Relaxed crystal structures

Zr6Sn16TaMoO48 (P-31m), relaxed in r2SCAN:
{"group": "P-31m", "cell": {"a": 10.531, "c": 9.092}, "sites": [["Mo", "1a", 0, 0, 0], ["Ta", "1b", 0, 0, 0.5], ["Zr", "3f", 0.5, 0, 0], ["Zr", "3g", 0.5, 0, 0.5], ["Sn", "4h", "1/3", "2/3", 0.2505], ["Sn", "12l", 0.1651, 0.3321, 0.2492], ["O", "6k", 0.1709, 0, 0.1296], ["O", "6k", 0.6683, 0, 0.1322], ["O", "12l", 0.1677, 0.5007, 0.1299], ["O", "6k", 0.159, 0, 0.6245], ["O", "6k", 0.6679, 0, 0.6279], ["O", "12l", 0.168, 0.4983, 0.629]]}

Zr7Sn16TcO48 (P-31m), relaxed in r2SCAN:
{"group": "P-31m", "cell": {"a": 10.528, "c": 9.1}, "sites": [["Tc", "1a", 0, 0, 0], ["Zr", "1b", 0, 0, 0.5], ["Zr", "3f", 0.5, 0, 0], ["Zr", "3g", 0.5, 0, 0.5], ["Sn", "4h", "1/3", "2/3", 0.2508], ["Sn", "12l", 0.1663, 0.332, 0.2475], ["O", "6k", 0.1639, 0, 0.125], ["O", "6k", 0.6675, 0, 0.1283], ["O", "12l", 0.1683, 0.4999, 0.1291], ["O", "6k", 0.1678, 0, 0.6302], ["O", "6k", 0.6687, 0, 0.6319], ["O", "12l", 0.1674, 0.4991, 0.6299]]}

Zr6Sn16RuTaO48 (P-31m), relaxed in r2SCAN:
{"group": "P-31m", "cell": {"a": 10.54, "c": 9.122}, "sites": [["Ru", "1a", 0, 0, 0], ["Ta", "1b", 0, 0, 0.5], ["Zr", "3f", 0.5, 0, 0], ["Zr", "3g", 0.5, 0, 0.5], ["Sn", "4h", "1/3", "2/3", 0.2501], ["Sn", "12l", 0.1654, 0.333, 0.2507], ["O", "6k", 0.1739, 0, 0.1319], ["O", "6k", 0.6682, 0, 0.1333], ["O", "12l", 0.1675, 0.5009, 0.1302], ["O", "6k", 0.1589, 0, 0.6244], ["O", "6k", 0.6677, 0, 0.6263], ["O", "12l", 0.1683, 0.4989, 0.6289]]}

Zr7Sn16TcO47F (Cm), relaxed in r2SCAN:
{"group": "Cm", "cell": {"a": 10.592, "b": 18.215, "c": 9.142, "beta": 89.36}, "sites": [["Tc", "2a", 0.9915, 0, 0.9924], ["Zr", "2a", 0.5001, 0, 0.0002], ["Zr", "4b", 0.2507, 0.2498, -0.0011], ["Zr", "2a", -0.0018, 0, 0.5017], ["Zr", "2a", 0.5024, 0, 0.5017], ["Zr", "4b", 0.2503, 0.2515, 0.5014], ["Sn", "4b", 0.0015, 0.1646, 0.2448], ["Sn", "4b", 0.5044, 0.1685, 0.2498], ["Sn", "4b", 0.2574, 0.0869, 0.2618], ["Sn", "4b", 0.7513, 0.0829, 0.2479], ["Sn", "4b", -0.0005, 0.1656, 0.7521], ["Sn", "4b", 0.4976, 0.1672, 0.7498], ["Sn", "4b", 0.2484, 0.0828, 0.7517], ["Sn", "4b", 0.7466, 0.0835, 0.7487], ["F", "2a", 0.1936, 0, 0.1316], ["O", "4b", 0.9159, 0.0831, 0.125], ["O", "2a", 0.8137, 0, 0.8666], ["O", "4b", 0.0821, 0.0833, 0.8728], ["O", "2a", 0.6659, 0, 0.1304], ["O", "4b", 0.4177, 0.0849, 0.1338], ["O", "2a", 0.3307, 0, 0.8726], ["O", "4b", 0.5791, 0.0847, 0.8698], ["O", "4b", 0.4198, 0.2505, 0.1286], ["O", "4b", 0.1684, 0.3338, 0.1286], ["O", "4b", 0.1711, 0.1638, 0.131], ["O", "4b", 0.082, 0.2497, 0.8706], ["O", "4b", 0.3315, 0.3336, 0.8689], ["O", "4b", 0.3323, 0.1659, 0.8704], ["O", "2a", 0.1664, 0, 0.6297], ["O", "4b", 0.9156, 0.0839, 0.6292], ["O", "2a", 0.8332, 0, 0.3695], ["O", "4b", 0.0863, 0.0816, 0.3644], ["O", "2a", 0.6649, 0, 0.6247], ["O", "4b", 0.4148, 0.0839, 0.63], ["O", "2a", 0.3319, 0, 0.3736], ["O", "4b", 0.5851, 0.0849, 0.37], ["O", "4b", 0.4177, 0.2511, 0.6306], ["O", "4b", 0.1642, 0.3342, 0.6289], ["O", "4b", 0.1661, 0.1657, 0.63], ["O", "4b", 0.0852, 0.2476, 0.3683], ["O", "4b", 0.3357, 0.3347, 0.3685], ["O", "4b", 0.3402, 0.1686, 0.3755]]}

Zr6Sn16TaTcO48 (P-31m), relaxed in r2SCAN:
{"group": "P-31m", "cell": {"a": 10.526, "c": 9.076}, "sites": [["Zr", "3f", 0.5, 0, 0], ["Zr", "3g", 0.5, 0, 0.5], ["Sn", "4h", "1/3", "2/3", 0.2492], ["Sn", "12l", 0.1649, 0.3315, 0.2517], ["Ta", "1a", 0, 0, 0], ["Tc", "1b", 0, 0, 0.5], ["O", "6k", 0.1592, 0, 0.8756], ["O", "6k", 0.1681, 0, 0.3713], ["O", "6k", 0.3318, 0, 0.1289], ["O", "6k", 0.3317, 0, 0.6313], ["O", "12l", 0.1678, 0.498, 0.8708], ["O", "12l", 0.1678, 0.5005, 0.3704]]}

Zr7Sn16TcO47F (Cm), relaxed in PBE0:
{"group": "Cm", "cell": {"a": 10.561, "b": 18.161, "c": 9.132, "beta": 89.33}, "sites": [["Tc", "2a", 0.9913, 0, 0.9923], ["Zr", "2a", 0.5002, 0, 0.0002], ["Zr", "4b", 0.2508, 0.2498, -0.0012], ["Zr", "2a", -0.0018, 0, 0.5019], ["Zr", "2a", 0.5025, 0, 0.5018], ["Zr", "4b", 0.2504, 0.2516, 0.5015], ["Sn", "4b", 0.0015, 0.1646, 0.2449], ["Sn", "4b", 0.5047, 0.1685, 0.2498], ["Sn", "4b", 0.2577, 0.0871, 0.2624], ["Sn", "4b", 0.7514, 0.0828, 0.248], ["Sn", "4b", -0.0005, 0.1656, 0.7521], ["Sn", "4b", 0.4975, 0.1673, 0.7499], ["Sn", "4b", 0.2483, 0.0828, 0.7517], ["Sn", "4b", 0.7464, 0.0835, 0.7485], ["F", "2a", 0.1939, 0, 0.1327], ["O", "4b", 0.9162, 0.083, 0.1259], ["O", "2a", 0.8127, 0, 0.8654], ["O", "4b", 0.0818, 0.0832, 0.8719], ["O", "2a", 0.6658, 0, 0.1309], ["O", "4b", 0.4179, 0.0848, 0.1344], ["O", "2a", 0.3309, 0, 0.8721], ["O", "4b", 0.5788, 0.0846, 0.8694], ["O", "4b", 0.4198, 0.2505, 0.1291], ["O", "4b", 0.1687, 0.3336, 0.129], ["O", "4b", 0.1713, 0.164, 0.1317], ["O", "4b", 0.0821, 0.2497, 0.8703], ["O", "4b", 0.3312, 0.3335, 0.8685], ["O", "4b", 0.3321, 0.166, 0.8701], ["O", "2a", 0.1663, 0, 0.63], ["O", "4b", 0.9156, 0.0838, 0.6295], ["O", "2a", 0.8334, 0, 0.3693], ["O", "4b", 0.0864, 0.0816, 0.3643], ["O", "2a", 0.6644, 0, 0.6249], ["O", "4b", 0.4149, 0.0839, 0.6303], ["O", "2a", 0.3322, 0, 0.3733], ["O", "4b", 0.5851, 0.0849, 0.3697], ["O", "4b", 0.4174, 0.2511, 0.631], ["O", "4b", 0.1642, 0.3341, 0.6293], ["O", "4b", 0.1663, 0.1659, 0.6304], ["O", "4b", 0.0855, 0.2476, 0.368], ["O", "4b", 0.3356, 0.3347, 0.3682], ["O", "4b", 0.3402, 0.1688, 0.3754]]}

Zr7Sn15TaTcO48 (P1), relaxed in r2SCAN:
{"group": "P1", "cell": {"a": 10.57, "b": 10.522, "c": 9.146, "alpha": 90.23, "beta": 89.53, "gamma": 120.12}, "sites": [["Tc", "1a", 0.9971, -0.0006, 0.998], ["Zr", "1a", 0.5006, -0.0015, -0.0022], ["Zr", "1a", -0.0002, 0.4999, -0.0006], ["Zr", "1a", 0.502, 0.5024, -0.0022], ["Zr", "1a", -0.0012, -0.0006, 0.5021], ["Zr", "1a", 0.5005, 0.0004, 0.5014], ["Zr", "1a", -0.0005, 0.4996, 0.501], ["Zr", "1a", 0.5004, 0.4994, 0.5005], ["Ta", "1a", 0.3335, 0.1645, 0.2476], ["Sn", "1a", 0.1656, 0.3316, 0.2478], ["Sn", "1a", 0.6696, 0.3359, 0.2517], ["Sn", "1a", 0.169, 0.8316, 0.2527], ["Sn", "1a", 0.6679, 0.8341, 0.2487], ["Sn", "1a", 0.8338, 0.1661, 0.248], ["Sn", "1a", 0.3346, 0.6654, 0.2507], ["Sn", "1a", 0.8356, 0.6698, 0.2468], ["Sn", "1a", 0.3316, 0.166, 0.7522], ["Sn", "1a", 0.1646, 0.3308, 0.7529], ["Sn", "1a", 0.6653, 0.3344, 0.7501], ["Sn", "1a", 0.1657, 0.8341, 0.7524], ["Sn", "1a", 0.6642, 0.834, 0.7475], ["Sn", "1a", 0.8307, 0.1664, 0.7488], ["Sn", "1a", 0.3306, 0.665, 0.7488], ["Sn", "1a", 0.834, 0.6688, 0.752], ["O", "1a", 0.1926, 0.0064, 0.1338], ["O", "1a", 0.0011, 0.1672, 0.1285], ["O", "1a", 0.8324, 0.833, 0.1263], ["O", "1a", 0.8163, -0.0004, 0.8664], ["O", "1a", -0.0009, 0.8326, 0.873], ["O", "1a", 0.1666, 0.167, 0.8737], ["O", "1a", 0.6659, 0.0002, 0.1303], ["O", "1a", 0.4987, 0.171, 0.1327], ["O", "1a", 0.3347, 0.8322, 0.133], ["O", "1a", 0.3329, 0, 0.8709], ["O", "1a", 0.495, 0.8305, 0.8691], ["O", "1a", 0.6644, 0.1692, 0.8702], ["O", "1a", 0.169, 0.4998, 0.1291], ["O", "1a", 0.003, 0.669, 0.1301], ["O", "1a", 0.8324, 0.3323, 0.1294], ["O", "1a", 0.8313, 0.5005, 0.8709], ["O", "1a", -0.0022, 0.3324, 0.8697], ["O", "1a", 0.1669, 0.6677, 0.8707], ["O", "1a", 0.6679, 0.5002, 0.1303], ["O", "1a", 0.5009, 0.6676, 0.1293], ["O", "1a", 0.3344, 0.3258, 0.1321], ["O", "1a", 0.3315, 0.4994, 0.871], ["O", "1a", 0.4987, 0.3325, 0.8713], ["O", "1a", 0.6652, 0.6673, 0.8688], ["O", "1a", 0.1669, -0.0001, 0.6301], ["O", "1a", 0, 0.1678, 0.6289], ["O", "1a", 0.832, 0.8321, 0.6285], ["O", "1a", 0.8334, 0.0003, 0.3698], ["O", "1a", 0.0028, 0.8352, 0.367], ["O", "1a", 0.1745, 0.1672, 0.3674], ["O", "1a", 0.6646, 0.0006, 0.6245], ["O", "1a", 0.4992, 0.1691, 0.6302], ["O", "1a", 0.3303, 0.8317, 0.6294], ["O", "1a", 0.3345, 0.0073, 0.3728], ["O", "1a", 0.5002, 0.8313, 0.3705], ["O", "1a", 0.6681, 0.1688, 0.3688], ["O", "1a", 0.1664, 0.4977, 0.6299], ["O", "1a", 0.0001, 0.6684, 0.6306], ["O", "1a", 0.8308, 0.3322, 0.6292], ["O", "1a", 0.8342, 0.5032, 0.3702], ["O", "1a", -0.0001, 0.3314, 0.3696], ["O", "1a", 0.1697, 0.6674, 0.3724], ["O", "1a", 0.668, 0.5016, 0.63], ["O", "1a", 0.4986, 0.6671, 0.6287], ["O", "1a", 0.3316, 0.3319, 0.6308], ["O", "1a", 0.3321, 0.4966, 0.368], ["O", "1a", 0.4973, 0.3278, 0.3704], ["O", "1a", 0.6682, 0.6677, 0.369]]}

Zr7Sn15TcSbO48 (P1), relaxed in r2SCAN:
{"group": "P1", "cell": {"a": 10.571, "b": 10.518, "c": 9.149, "alpha": 90.2, "beta": 89.55, "gamma": 120.12}, "sites": [["Tc", "1a", 0.9982, -0.0004, 0.9984], ["Zr", "1a", 0.4997, -0.0021, -0.0021], ["Zr", "1a", -0.0002, 0.5002, -0.0005], ["Zr", "1a", 0.5022, 0.502, -0.0019], ["Zr", "1a", -0.0021, -0.0019, 0.5022], ["Zr", "1a", 0.502, 0.0004, 0.5019], ["Zr", "1a", 0, 0.4998, 0.5005], ["Zr", "1a", 0.4994, 0.5023, 0.5021], ["Sb", "1a", 0.3363, 0.1664, 0.252], ["Sn", "1a", 0.1659, 0.3313, 0.2473], ["Sn", "1a", 0.6702, 0.3356, 0.2507], ["Sn", "1a", 0.1687, 0.8333, 0.2513], ["Sn", "1a", 0.6676, 0.8338, 0.2481], ["Sn", "1a", 0.8341, 0.1658, 0.248], ["Sn", "1a", 0.3341, 0.6657, 0.2505], ["Sn", "1a", 0.8352, 0.6697, 0.2475], ["Sn", "1a", 0.3318, 0.1662, 0.7521], ["Sn", "1a", 0.1645, 0.3307, 0.7526], ["Sn", "1a", 0.6653, 0.3344, 0.7495], ["Sn", "1a", 0.1657, 0.8343, 0.7517], ["Sn", "1a", 0.6646, 0.8345, 0.749], ["Sn", "1a", 0.831, 0.167, 0.7493], ["Sn", "1a", 0.3301, 0.665, 0.7497], ["Sn", "1a", 0.8339, 0.6685, 0.7519], ["O", "1a", 0.1893, 0.0068, 0.1352], ["O", "1a", 0.0008, 0.1672, 0.128], ["O", "1a", 0.8319, 0.8323, 0.1265], ["O", "1a", 0.8164, 0.0002, 0.8672], ["O", "1a", -0.0008, 0.8326, 0.8727], ["O", "1a", 0.1671, 0.1674, 0.8732], ["O", "1a", 0.6656, 0.0002, 0.1304], ["O", "1a", 0.4991, 0.171, 0.1336], ["O", "1a", 0.3346, 0.8319, 0.1318], ["O", "1a", 0.3331, -0.0001, 0.8703], ["O", "1a", 0.495, 0.8303, 0.8694], ["O", "1a", 0.6642, 0.1693, 0.8703], ["O", "1a", 0.1691, 0.4996, 0.129], ["O", "1a", 0.0024, 0.6689, 0.1302], ["O", "1a", 0.8326, 0.332, 0.129], ["O", "1a", 0.8311, 0.5003, 0.8707], ["O", "1a", -0.0017, 0.3331, 0.8696], ["O", "1a", 0.1667, 0.668, 0.8707], ["O", "1a", 0.668, 0.5001, 0.1304], ["O", "1a", 0.5003, 0.667, 0.1292], ["O", "1a", 0.3345, 0.3259, 0.1334], ["O", "1a", 0.3316, 0.4994, 0.8712], ["O", "1a", 0.499, 0.3327, 0.8709], ["O", "1a", 0.6651, 0.667, 0.8689], ["O", "1a", 0.1669, 0.0003, 0.63], ["O", "1a", -0.0001, 0.1678, 0.6287], ["O", "1a", 0.8315, 0.8319, 0.629], ["O", "1a", 0.8332, -0.0001, 0.3698], ["O", "1a", 0.0013, 0.8338, 0.3692], ["O", "1a", 0.1758, 0.1689, 0.3686], ["O", "1a", 0.665, 0.0006, 0.625], ["O", "1a", 0.4992, 0.169, 0.6298], ["O", "1a", 0.3305, 0.8316, 0.6293], ["O", "1a", 0.3345, 0.0065, 0.3733], ["O", "1a", 0.5001, 0.8312, 0.3704], ["O", "1a", 0.6691, 0.1692, 0.3695], ["O", "1a", 0.1666, 0.4982, 0.6299], ["O", "1a", -0.0001, 0.6681, 0.6305], ["O", "1a", 0.8311, 0.3326, 0.6291], ["O", "1a", 0.833, 0.5022, 0.3703], ["O", "1a", 0.0004, 0.3315, 0.3693], ["O", "1a", 0.1691, 0.6685, 0.3715], ["O", "1a", 0.6673, 0.5015, 0.6293], ["O", "1a", 0.4987, 0.6678, 0.6293], ["O", "1a", 0.3322, 0.3327, 0.6309], ["O", "1a", 0.3319, 0.4975, 0.3689], ["O", "1a", 0.4956, 0.3263, 0.3692], ["O", "1a", 0.6673, 0.6673, 0.3693]]}

InZr6Sn16RuO48 (P-31m), relaxed in r2SCAN:
{"group": "P-31m", "cell": {"a": 10.541, "c": 9.075}, "sites": [["Ru", "1a", 0, 0, 0], ["In", "1b", 0, 0, 0.5], ["Zr", "3f", 0.5, 0, 0], ["Zr", "3g", 0.5, 0, 0.5], ["Sn", "4h", "1/3", "2/3", 0.2502], ["Sn", "12l", 0.1673, 0.3322, 0.2483], ["O", "6k", 0.1585, 0, 0.122], ["O", "6k", 0.6675, 0, 0.1261], ["O", "12l", 0.1685, 0.4989, 0.1286], ["O", "6k", 0.1735, 0, 0.6319], ["O", "6k", 0.6688, 0, 0.634], ["O", "12l", 0.1673, 0.5003, 0.6302]]}

CeZr6Sn16TcO48 (C2/m), relaxed in r2SCAN:
{"group": "C2/m", "cell": {"a": 10.561, "b": 18.284, "c": 9.149, "beta": 90.02}, "sites": [["Tc", "2a", 0, 0, 0], ["Ce", "2b", 0, 0.5, 0], ["Zr", "4e", 0.25, 0.25, 0], ["Zr", "2c", 0, 0, 0.5], ["Zr", "2d", 0, 0.5, 0.5], ["Zr", "4f", 0.25, 0.25, 0.5], ["Sn", "8j", 0.0002, 0.166, 0.2466], ["Sn", "8j", 0.5, 0.1678, 0.2539], ["Sn", "8j", 0.2472, 0.0837, 0.2506], ["Sn", "8j", 0.7525, 0.0835, 0.2507], ["O", "4i", 0.1638, 0, 0.1272], ["O", "8j", 0.9188, 0.0819, 0.126], ["O", "4i", 0.6778, 0, 0.132], ["O", "8j", 0.4105, 0.0895, 0.1328], ["O", "8j", 0.4176, 0.2504, 0.1301], ["O", "8j", 0.1659, 0.3341, 0.1313], ["O", "8j", 0.166, 0.1668, 0.1295], ["O", "4i", 0.1673, 0, 0.6271], ["O", "8j", 0.917, 0.0843, 0.6296], ["O", "4i", 0.6678, 0, 0.6329], ["O", "8j", 0.4159, 0.0832, 0.6307], ["O", "8j", 0.4179, 0.2511, 0.6293], ["O", "8j", 0.167, 0.3338, 0.6267], ["O", "8j", 0.1646, 0.1659, 0.6312]]}

CeZr6Sn16TcO48 (C2/m), relaxed in PBE0:
{"group": "C2/m", "cell": {"a": 10.524, "b": 18.22, "c": 9.138, "beta": 90.02}, "sites": [["Tc", "2a", 0, 0, 0], ["Ce", "2b", 0, 0.5, 0], ["Zr", "4e", 0.25, 0.25, 0], ["Zr", "2c", 0, 0, 0.5], ["Zr", "2d", 0, 0.5, 0.5], ["Zr", "4f", 0.25, 0.25, 0.5], ["Sn", "8j", 0.0002, 0.166, 0.2465], ["Sn", "8j", 0.5, 0.1678, 0.2538], ["Sn", "8j", 0.2473, 0.0837, 0.2505], ["Sn", "8j", 0.7525, 0.0834, 0.2506], ["O", "4i", 0.1633, 0, 0.1272], ["O", "8j", 0.919, 0.0816, 0.1262], ["O", "4i", 0.6765, 0, 0.1327], ["O", "8j", 0.411, 0.0888, 0.1334], ["O", "8j", 0.4175, 0.2504, 0.1304], ["O", "8j", 0.166, 0.3341, 0.1315], ["O", "8j", 0.1661, 0.1668, 0.1297], ["O", "4i", 0.1669, 0, 0.6277], ["O", "8j", 0.917, 0.0842, 0.6301], ["O", "4i", 0.668, 0, 0.633], ["O", "8j", 0.4159, 0.0833, 0.6308], ["O", "8j", 0.4177, 0.2511, 0.6298], ["O", "8j", 0.1672, 0.3336, 0.6273], ["O", "8j", 0.1646, 0.1659, 0.6317]]}

RhZr7Sn15WO48 (P1), relaxed in r2SCAN:
{"group": "P1", "cell": {"a": 10.552, "b": 10.542, "c": 9.16, "alpha": 90.06, "beta": 89.96, "gamma": 119.96}, "sites": [["Rh", "1a", 0.9982, 0.0003, 0.9975], ["Zr", "1a", 0.5006, -0.0037, -0.0045], ["Zr", "1a", -0.0005, 0.5001, -0.001], ["Zr", "1a", 0.5052, 0.5057, -0.0053], ["Zr", "1a", -0.0041, -0.0031, 0.505], ["Zr", "1a", 0.5016, 0.0007, 0.5027], ["Zr", "1a", -0.0015, 0.499, 0.5018], ["Zr", "1a", 0.5004, 0.5007, 0.5024], ["W", "1a", 0.3306, 0.1653, 0.245], ["Sn", "1a", 0.1633, 0.3343, 0.2505], ["Sn", "1a", 0.6681, 0.335, 0.2518], ["Sn", "1a", 0.1665, 0.8305, 0.2527], ["Sn", "1a", 0.6667, 0.8328, 0.2497], ["Sn", "1a", 0.8331, 0.1661, 0.2485], ["Sn", "1a", 0.3341, 0.6666, 0.2502], ["Sn", "1a", 0.8327, 0.6684, 0.2479], ["Sn", "1a", 0.3324, 0.1672, 0.7512], ["Sn", "1a", 0.167, 0.3323, 0.7517], ["Sn", "1a", 0.6656, 0.333, 0.7503], ["Sn", "1a", 0.1657, 0.8337, 0.7518], ["Sn", "1a", 0.6661, 0.8346, 0.749], ["Sn", "1a", 0.8329, 0.1666, 0.7517], ["Sn", "1a", 0.3308, 0.6653, 0.748], ["Sn", "1a", 0.8354, 0.6667, 0.7503], ["O", "1a", 0.1938, 0.0124, 0.1342], ["O", "1a", 0.0019, 0.1754, 0.1349], ["O", "1a", 0.8203, 0.8217, 0.1299], ["O", "1a", 0.8169, -0.001, 0.8682], ["O", "1a", -0.0008, 0.8229, 0.8688], ["O", "1a", 0.1787, 0.1789, 0.8705], ["O", "1a", 0.6634, -0.0002, 0.1318], ["O", "1a", 0.4907, 0.1706, 0.1342], ["O", "1a", 0.333, 0.8347, 0.1338], ["O", "1a", 0.3338, 0.0004, 0.8706], ["O", "1a", 0.4958, 0.8307, 0.8691], ["O", "1a", 0.6642, 0.1677, 0.8712], ["O", "1a", 0.1691, 0.5019, 0.1296], ["O", "1a", 0.0013, 0.668, 0.1314], ["O", "1a", 0.8301, 0.3325, 0.1297], ["O", "1a", 0.8309, 0.498, 0.8704], ["O", "1a", -0.0002, 0.3342, 0.8692], ["O", "1a", 0.168, 0.6666, 0.8699], ["O", "1a", 0.6635, 0.4967, 0.1322], ["O", "1a", 0.4974, 0.6657, 0.1294], ["O", "1a", 0.333, 0.32, 0.1348], ["O", "1a", 0.3345, 0.5021, 0.8702], ["O", "1a", 0.5015, 0.3342, 0.8709], ["O", "1a", 0.6653, 0.6656, 0.8668], ["O", "1a", 0.1674, 0.0002, 0.6285], ["O", "1a", 0.0003, 0.167, 0.6287], ["O", "1a", 0.8318, 0.8316, 0.6278], ["O", "1a", 0.8326, 0.0003, 0.3712], ["O", "1a", 0.0036, 0.8372, 0.3656], ["O", "1a", 0.1812, 0.1677, 0.3653], ["O", "1a", 0.6644, 0.0009, 0.6263], ["O", "1a", 0.499, 0.1684, 0.6297], ["O", "1a", 0.3311, 0.833, 0.6288], ["O", "1a", 0.3333, 0.0125, 0.3683], ["O", "1a", 0.4994, 0.8318, 0.3708], ["O", "1a", 0.6655, 0.1675, 0.3676], ["O", "1a", 0.1678, 0.4981, 0.6289], ["O", "1a", 0.0006, 0.6668, 0.6266], ["O", "1a", 0.8302, 0.3304, 0.63], ["O", "1a", 0.8314, 0.5021, 0.3709], ["O", "1a", -0.0016, 0.3323, 0.3736], ["O", "1a", 0.1702, 0.6684, 0.3728], ["O", "1a", 0.6681, 0.5, 0.6292], ["O", "1a", 0.4995, 0.6684, 0.6289], ["O", "1a", 0.3338, 0.3339, 0.6265], ["O", "1a", 0.3318, 0.4964, 0.3665], ["O", "1a", 0.4904, 0.32, 0.3676], ["O", "1a", 0.6649, 0.6648, 0.3728]]}

Zr7Sn15TaMoO48 (P1), relaxed in r2SCAN:
{"group": "P1", "cell": {"a": 10.532, "b": 10.533, "c": 9.135, "alpha": 90, "beta": 90, "gamma": 119.98}, "sites": [["Mo", "1a", -0.0004, 0.0001, 0.9986], ["Zr", "1a", 0.5004, 0.9985, 0.998], ["Zr", "1a", 0.0001, 0.5001, 0.9995], ["Zr", "1a", 0.5019, 0.502, 0.9978], ["Zr", "1a", 0.9984, 0.999, 0.5022], ["Zr", "1a", 0.5018, 0, 0.5021], ["Zr", "1a", -0.0004, 0.4995, 0.5009], ["Zr", "1a", 0.5005, 0.5009, 0.5014], ["Ta", "1a", 0.3313, 0.1649, 0.247], ["Sn", "1a", 0.1651, 0.3331, 0.2486], ["Sn", "1a", 0.6676, 0.3342, 0.2513], ["Sn", "1a", 0.1659, 0.8321, 0.2497], ["Sn", "1a", 0.6678, 0.8336, 0.2483], ["Sn", "1a", 0.834, 0.1663, 0.248], ["Sn", "1a", 0.3339, 0.6668, 0.2508], ["Sn", "1a", 0.8333, 0.6681, 0.2479], ["Sn", "1a", 0.3324, 0.1665, 0.7516], ["Sn", "1a", 0.1669, 0.3323, 0.7519], ["Sn", "1a", 0.6664, 0.3331, 0.7497], ["Sn", "1a", 0.166, 0.8339, 0.7518], ["Sn", "1a", 0.6678, 0.8341, 0.7517], ["Sn", "1a", 0.8341, 0.1664, 0.7525], ["Sn", "1a", 0.3326, 0.6662, 0.749], ["Sn", "1a", 0.8349, 0.6672, 0.7514], ["O", "1a", 0.1768, 0.0072, 0.1313], ["O", "1a", 0.0012, 0.1713, 0.1298], ["O", "1a", 0.8282, 0.8285, 0.1277], ["O", "1a", 0.8287, 0.9997, 0.8718], ["O", "1a", 0.9999, 0.8289, 0.8714], ["O", "1a", 0.1717, 0.1716, 0.8721], ["O", "1a", 0.6658, 0.0001, 0.13], ["O", "1a", 0.4944, 0.1687, 0.1315], ["O", "1a", 0.3327, 0.8336, 0.1318], ["O", "1a", 0.3331, 0.0001, 0.8711], ["O", "1a", 0.4988, 0.8317, 0.8704], ["O", "1a", 0.6668, 0.1678, 0.871], ["O", "1a", 0.1691, 0.5013, 0.1293], ["O", "1a", 0.0004, 0.6676, 0.1297], ["O", "1a", 0.831, 0.3323, 0.1293], ["O", "1a", 0.8315, 0.4989, 0.8707], ["O", "1a", 0.0004, 0.3336, 0.8704], ["O", "1a", 0.1686, 0.6678, 0.8705], ["O", "1a", 0.6657, 0.498, 0.1312], ["O", "1a", 0.499, 0.667, 0.1294], ["O", "1a", 0.3333, 0.3261, 0.1319], ["O", "1a", 0.3332, 0.5009, 0.8708], ["O", "1a", 0.5009, 0.3327, 0.8709], ["O", "1a", 0.6665, 0.666, 0.8696], ["O", "1a", 0.168, 0.0001, 0.6289], ["O", "1a", 0.0003, 0.1676, 0.6294], ["O", "1a", 0.8323, 0.832, 0.6292], ["O", "1a", 0.8327, 0.0003, 0.3705], ["O", "1a", 0.0016, 0.8342, 0.3682], ["O", "1a", 0.1748, 0.168, 0.3685], ["O", "1a", 0.667, 0.0003, 0.6302], ["O", "1a", 0.4994, 0.1677, 0.6297], ["O", "1a", 0.332, 0.833, 0.6295], ["O", "1a", 0.333, 0.007, 0.3681], ["O", "1a", 0.5007, 0.8325, 0.3705], ["O", "1a", 0.667, 0.1675, 0.3687], ["O", "1a", 0.1682, 0.499, 0.6295], ["O", "1a", 0.0005, 0.6672, 0.6295], ["O", "1a", 0.8316, 0.3308, 0.6299], ["O", "1a", 0.832, 0.5013, 0.3707], ["O", "1a", -0.0003, 0.3323, 0.3706], ["O", "1a", 0.169, 0.6688, 0.3714], ["O", "1a", 0.6684, 0.5004, 0.6295], ["O", "1a", 0.5007, 0.6686, 0.6298], ["O", "1a", 0.3334, 0.3332, 0.6295], ["O", "1a", 0.3319, 0.4979, 0.3684], ["O", "1a", 0.4936, 0.3254, 0.3689], ["O", "1a", 0.6667, 0.6666, 0.3703]]}

CeZr6Sn16TcO48 (P-31m), relaxed in r2SCAN:
{"group": "P-31m", "cell": {"a": 10.557, "c": 9.154}, "sites": [["Tc", "1a", 0, 0, 0], ["Ce", "1b", 0, 0, 0.5], ["Zr", "3f", 0.5, 0, 0], ["Zr", "3g", 0.5, 0, 0.5], ["Sn", "4h", "1/3", "2/3", 0.2517], ["Sn", "12l", 0.1674, 0.3343, 0.2443], ["O", "6k", 0.1631, 0, 0.1258], ["O", "6k", 0.667, 0, 0.1252], ["O", "12l", 0.169, 0.5013, 0.1285], ["O", "6k", 0.1782, 0, 0.6343], ["O", "6k", 0.6689, 0, 0.6341], ["O", "12l", 0.167, 0.4998, 0.631]]}

CeZr6Sn16TcO48 (P3), relaxed in r2SCAN:
{"group": "P3", "cell": {"a": 10.548, "c": 9.175}, "sites": [["Sn", "1a", 0, 0, 0], ["Ce", "1a", 0, 0, 0.4987], ["Zr", "3d", 0.4995, -0.0009, 0], ["Zr", "3d", 0.4994, -0.001, 0.499], ["Tc", "1b", "1/3", "2/3", 0.2503], ["Sn", "1b", "1/3", "2/3", 0.7482], ["Sn", "1c", "2/3", "1/3", 0.2509], ["Sn", "1c", "2/3", "1/3", 0.748], ["Sn", "3d", 0.1688, 0.3373, 0.2451], ["Sn", "3d", 0.3346, 0.1676, 0.2451], ["Sn", "3d", 0.1672, 0.3347, 0.7541], ["Sn", "3d", 0.3352, 0.1674, 0.754], ["O", "3d", 0.1664, -0.0007, 0.1275], ["O", "3d", 0.8336, 0.0002, 0.8723], ["O", "3d", 0.6664, -0.0003, 0.126], ["O", "3d", 0.501, 0.1686, 0.1285], ["O", "3d", 0.3339, 0.8286, 0.1299], ["O", "3d", 0.333, -0.0003, 0.8738], ["O", "3d", 0.4987, 0.8309, 0.8709], ["O", "3d", 0.6673, 0.1685, 0.8708], ["O", "3d", 0.1779, 0.0002, 0.6336], ["O", "3d", 0.8203, -0.0011, 0.3657], ["O", "3d", 0.6682, -0.0003, 0.6323], ["O", "3d", 0.5001, 0.1668, 0.6301], ["O", "3d", 0.3326, 0.8325, 0.6302], ["O", "3d", 0.3316, -0.0002, 0.3664], ["O", "3d", 0.4949, 0.8292, 0.3671], ["O", "3d", 0.6668, 0.1669, 0.3687]]}
